Relaxed structures: R-3m SnSb2Te4(0001) on P-3m1 BaMg2Sb2(0001)

4 cells of SnSb2Te4(0001) on 3 of BaMg2Sb2(0001), with [11-20] along [1-100]; the film is strained by −4.5% and −4.5% in the plane and +5.2% along its normal. The learned potential PET-MAD placed the film on the substrate, for up to three pairs of terminations. DFT then relaxed up to 6 Å on each side of the interface, with the rest of the substrate held and the rest of the film rigid, and the same atoms of each slab alone.

The interface (9 Ba, 18 Mg, 34 Sb, 8 Sn and 32 Te atoms), relaxed in r2SCAN+rVV10:
101
Lattice="0 8.2721 0 -7.1638 -4.136 0 0 0 64.8" pbc="T T F"
Mg -4.78 -2.755 6.742
Mg -2.392 1.381 6.742
Mg -0.004 5.517 6.742
Sb -2.39 -1.378 7.275
Sb -4.778 2.758 7.275
Sb -0.002 2.758 7.275
Ba -7.162 -4.133 9.579
Ba -4.774 0.003 9.579
Ba -2.387 4.139 9.579
Sb -4.776 -2.757 11.762
Sb -2.388 1.379 11.762
Sb 0 5.515 11.762
Mg -2.388 -1.379 12.639
Mg -4.776 2.757 12.639
Mg 0 2.757 12.639
Mg -4.776 -2.757 14.658
Mg -2.388 1.379 14.658
Mg 0 5.515 14.658
Sb -2.388 -1.379 15.535
Sb -4.776 2.757 15.535
Sb 0 2.757 15.535
Ba -4.776 0 17.723
Ba 0 0 17.723
Ba -2.388 4.136 17.723
Sb -4.776 -2.757 19.911
Sb -2.388 1.379 19.911
Sb 0 5.515 19.911
Mg -2.388 -1.379 20.788
Mg -4.776 2.757 20.788
Mg 0 2.757 20.788
Mg -4.776 -2.757 22.807
Mg -2.388 1.379 22.807
Mg 0 5.515 22.807
Sb -2.388 -1.379 23.684
Sb -4.776 2.757 23.684
Sb 0 2.757 23.684
Ba -4.777 -0.001 25.883
Ba 0 0 25.897
Ba -2.388 4.138 25.852
Sb -2.398 1.402 28.105
Sb -4.754 5.511 28.117
Sb -0.018 5.5 28.115
Mg -2.383 -1.375 28.844
Mg -4.781 2.764 28.837
Mg -0.004 2.75 28.838
Te -2.404 -0.019 31.547
Te -6.011 -2.015 31.566
Te -5.925 2.093 31.558
Te -2.365 4.142 31.62
Sb -0.01 8.249 33.295
Sb -3.669 2.12 33.401
Sb -0.041 4.028 33.421
Sb -3.513 6.215 33.366
Te -1.178 2.072 35.417
Te -4.792 4.121 35.403
Te -1.223 6.23 35.41
Te -4.77 -0.002 35.463
Sn -5.98 -2.075 37.396
Sn -2.398 -0.007 37.396
Sn -5.98 2.061 37.396
Sn -2.398 4.129 37.396
Te -3.592 -2.073 39.38
Te -0.01 -0.005 39.38
Te -3.592 2.063 39.38
Te -0.01 4.131 39.38
Sb -4.783 -0.007 41.441
Sb -1.202 2.061 41.441
Sb -4.783 4.129 41.441
Sb -1.202 6.197 41.441
Te -5.978 -2.073 43.188
Te -2.396 -0.005 43.188
Te -5.978 2.063 43.188
Te -2.396 4.131 43.188
Te -3.594 -2.074 46.435
Te -0.012 -0.006 46.435
Te -3.594 2.062 46.435
Te -0.012 4.13 46.435
Sb -4.787 -0.005 48.184
Sb -1.205 2.063 48.184
Sb -4.787 4.131 48.184
Sb -1.205 6.199 48.184
Te -5.981 -2.074 50.246
Te -2.399 -0.006 50.246
Te -5.981 2.062 50.246
Te -2.399 4.13 50.246
Sn -3.592 2.061 52.23
Sn -0.01 4.129 52.23
Sn -3.592 6.197 52.23
Sn -0.01 8.265 52.23
Te -4.788 -0.004 54.204
Te -1.206 2.064 54.204
Te -4.788 4.132 54.204
Te -1.206 6.2 54.204
Sb -5.973 -2.071 56.268
Sb -2.391 -0.003 56.268
Sb -5.973 2.065 56.268
Sb -2.391 4.134 56.268
Te -3.587 -2.07 58.022
Te -0.005 -0.002 58.022
Te -3.587 2.066 58.022
Te -0.005 4.134 58.022

The strained slab of R-3m SnSb2Te4(0001) alone (16 Sb, 8 Sn and 32 Te atoms), relaxed in r2SCAN+rVV10:
56
Lattice="0 8.2721 0 -7.1638 -4.136 0 0 0 40.32" pbc="T T F"
Te -5.965 -2.037 6.971
Te -2.383 0.031 6.971
Te -5.966 2.099 6.971
Te -2.383 4.166 6.971
Sb -3.597 -2.074 8.716
Sb -0.015 -0.005 8.716
Sb -3.598 2.063 8.715
Sb -0.015 4.131 8.716
Te -4.776 0.021 10.774
Te -1.195 2.089 10.774
Te -4.776 4.157 10.774
Te -1.194 6.225 10.774
Sn -5.98 -2.065 12.744
Sn -2.398 0.003 12.744
Sn -5.98 2.071 12.744
Sn -2.398 4.14 12.744
Te -3.592 -2.063 14.728
Te -0.011 0.005 14.728
Te -3.592 2.073 14.728
Te -0.011 4.141 14.728
Sb -4.784 0.003 16.789
Sb -1.202 2.071 16.789
Sb -4.784 4.139 16.789
Sb -1.202 6.207 16.789
Te -5.979 -2.063 18.536
Te -2.397 0.005 18.536
Te -5.979 2.073 18.536
Te -2.397 4.141 18.536
Te -3.594 -2.064 21.783
Te -0.012 0.004 21.783
Te -3.594 2.072 21.783
Te -0.012 4.14 21.783
Sb -4.788 0.005 23.532
Sb -1.206 2.073 23.532
Sb -4.788 4.141 23.532
Sb -1.206 6.21 23.532
Te -5.982 -2.064 25.594
Te -2.4 0.004 25.594
Te -5.982 2.072 25.594
Te -2.4 4.14 25.594
Sn -3.592 -2.065 27.579
Sn -0.01 0.003 27.579
Sn -3.592 2.071 27.579
Sn -0.01 4.14 27.579
Te -4.789 0.006 29.552
Te -1.207 2.074 29.552
Te -4.789 4.142 29.552
Te -1.207 6.21 29.552
Sb -5.974 -2.06 31.616
Sb -2.392 0.008 31.616
Sb -5.974 2.076 31.616
Sb -2.392 4.144 31.616
Te -3.588 -2.06 33.371
Te -0.006 0.008 33.371
Te -3.588 2.077 33.371
Te -0.006 4.145 33.371
